Relaxed surfaces of ScKSSe (P3m1)

Miller indices refer to the conventional cell with roughly a = 3.9 Å, c = 7.5 Å. A slab's termination, or an adsorbate's site, needn't be the most stable one. Unless it was free, the lattice is the bulk crystal's, which may come from another functional.

A (01-12) slab (6 K, 6 S, 6 Sc and 6 Se atoms), relaxed in r2SCAN+rVV10 with the first 8 atoms held:
24
Lattice="3.8658 0 0 0 10.0898 0 0 0 28.3559" pbc="T T F"
S 1.933 6.176 12.789
Sc 0 4.401 12.872
K 1.933 9.359 12.949
Se 1.933 2.505 13.063
S 0 8.398 15.293
Sc 1.933 6.623 15.377
K 0 1.49 15.454
Se 0 4.726 15.567
K 1.933 4.774 7.746
S 1.933 1.63 7.843
Se 1.933 8.134 7.899
Sc 0 9.998 8.114
S 0 3.963 10.236
Sc 1.933 2.2 10.357
K 0 7.111 10.374
Se 0 0.287 10.674
S 1.933 0.49 17.678
K 1.933 3.737 17.941
Sc 0 8.81 17.912
Se 1.933 6.924 18.118
Sc 1.933 1.03 20.114
S 0 2.734 20.228
K 0 6.018 20.604
Se 0 9.281 20.587

A (01-12) slab (8 K, 8 S, 8 Sc and 8 Se atoms), relaxed in r2SCAN+rVV10 with the first 8 atoms held:
32
Lattice="3.8658 0 0 0 10.0898 0 0 0 33.3648" pbc="T T F"
S 0 8.398 15.293
Sc 1.933 6.623 15.377
K 0 1.49 15.454
Se 0 4.726 15.567
S 1.933 0.53 17.798
Sc 0 8.844 17.881
K 1.933 3.712 17.958
Se 1.933 6.948 18.071
K 1.933 4.785 7.748
S 1.933 1.634 7.854
Se 1.933 8.142 7.903
Sc 0 10.004 8.13
S 0 3.973 10.234
Sc 1.933 2.21 10.365
K 0 7.123 10.375
Se 0 0.294 10.692
S 1.933 6.186 12.782
Sc 0 4.425 12.867
K 1.933 9.35 12.992
Se 1.933 2.531 13.059
S 0 2.728 20.321
Sc 1.933 0.967 20.39
K 0 5.929 20.44
Se 0 9.168 20.565
S 1.933 4.927 22.682
Sc 0 3.155 22.928
K 1.933 8.17 22.942
Se 1.933 1.268 23.134
Sc 1.933 5.47 25.121
S 0 7.172 25.235
K 0 0.361 25.618
Se 0 3.632 25.597
